Relaxed surfaces of MgTe (P63mc)

Miller indices refer to the conventional cell with roughly a = 4.6 Å, c = 7.4 Å. A slab's termination, or an adsorbate's site, needn't be the most stable one. Unless it was free, the lattice is the bulk crystal's, which may come from another functional.

A (10-10) slab (8 Mg and 8 Te atoms), relaxed in r2SCAN:
16
Lattice="4.5784 0 0 0 7.4529 0 0 0 27.5367" pbc="T T F"
Te 2.289 2.911 6.939
Mg 2.289 0.4 7.826
Mg 0 3.606 8.342
Te 0 6.479 8.525
Te 0 2.734 11.058
Mg 0 7.383 11.197
Mg 2.289 3.631 12.393
Te 2.289 6.442 12.491
Te 2.289 2.716 15.046
Mg 2.289 7.358 15.144
Mg 0 3.657 16.339
Te 0 6.46 16.478
Te 0 2.753 19.011
Mg 0 7.332 19.194
Mg 2.289 4.126 19.711
Te 2.289 6.638 20.598

A (11-20) slab (14 Mg and 14 Te atoms), relaxed in r2SCAN:
28
Lattice="7.4529 0 0 0 7.93 0 0 0 28.0552" pbc="T T F"
Te 6.568 2.509 6.993
Te 2.841 5.421 6.993
Mg 4.012 3.079 7.703
Mg 0.285 4.851 7.703
Mg 7.377 1.33 9.359
Mg 3.65 6.6 9.359
Te 2.755 1.34 9.458
Te 6.482 6.59 9.458
Te 6.478 2.632 11.711
Te 2.751 5.298 11.711
Mg 3.666 2.644 11.765
Mg 7.392 5.286 11.765
Te 2.731 1.312 14.028
Mg 7.378 1.334 14.028
Mg 3.652 6.596 14.028
Te 6.458 6.618 14.028
Mg 3.666 2.644 16.291
Te 6.478 2.632 16.345
Te 2.751 5.298 16.345
Mg 7.392 5.286 16.291
Te 2.755 1.34 18.598
Te 6.482 6.59 18.598
Mg 7.377 1.33 18.697
Mg 3.65 6.6 18.697
Mg 4.012 3.079 20.352
Mg 0.285 4.851 20.352
Te 6.568 2.509 21.062
Te 2.841 5.421 21.062

A (21-30) slab (14 Mg and 14 Te atoms), relaxed in r2SCAN:
28
Lattice="7.4529 0 0 0 12.1133 0 0 0 23.8113" pbc="T T F"
Te 2.832 9.614 6.994
Te 6.54 6.757 7.563
Mg 0.29 9.175 7.795
Mg 3.983 7.456 8.151
Te 2.808 1.817 8.385
Mg 3.547 11.344 9.046
Te 6.422 11.219 9.148
Mg 0.3 1.522 9.284
Mg 7.343 6.053 10.11
Te 2.727 6.035 10.172
Mg 3.63 3.356 10.502
Te 6.448 3.456 10.739
Te 2.704 10.423 11.616
Mg 7.328 10.354 11.668
Mg 3.602 7.816 12.143
Te 6.43 7.747 12.195
Te 2.722 2.6 13.072
Mg 7.356 2.701 13.309
Te 6.453 0.022 13.639
Mg 3.616 0.003 13.701
Mg 4.026 4.534 14.528
Te 2.696 6.951 14.664
Mg 7.274 6.826 14.765
Te 6.534 4.24 15.426
Mg 0.256 10.714 15.661
Mg 4.016 8.995 16.017
Te 2.813 11.413 16.248
Te 6.558 8.556 16.818

A (20-21) slab (14 Mg and 14 Te atoms), relaxed in r2SCAN with the first 10 atoms held:
28
Lattice="4.5784 0 0 2.2892 15.4241 0 0 0 28.0505" pbc="T T F"
Te 4.578 1.354 11.713
Te 4.578 12.837 12.032
Mg 4.578 5.846 12.908
Mg 2.289 1.905 13.227
Te 4.578 8.556 13.629
Te 2.289 4.615 13.948
Mg 4.578 13.048 14.824
Mg 2.289 9.107 15.143
Te 2.289 0.335 15.544
Te 2.289 11.818 15.864
Te 2.289 2.618 7.746
Mg 4.578 15.345 7.924
Te 2.289 13.851 8.167
Mg 4.578 2.807 9.243
Te 2.289 9.711 9.675
Mg 2.289 7.059 9.775
Te 4.578 5.582 10.153
Mg 2.289 14.055 10.888
Mg 4.578 10.151 11.145
Mg 2.289 4.618 16.726
Mg 4.578 1.258 16.854
Te 2.289 7.592 17.568
Te 4.578 3.727 17.997
Mg 4.578 8.833 18.276
Mg 2.289 12.102 18.558
Te 2.289 14.914 19.39
Te 4.578 11.051 19.97
Mg 4.578 13.793 20.146
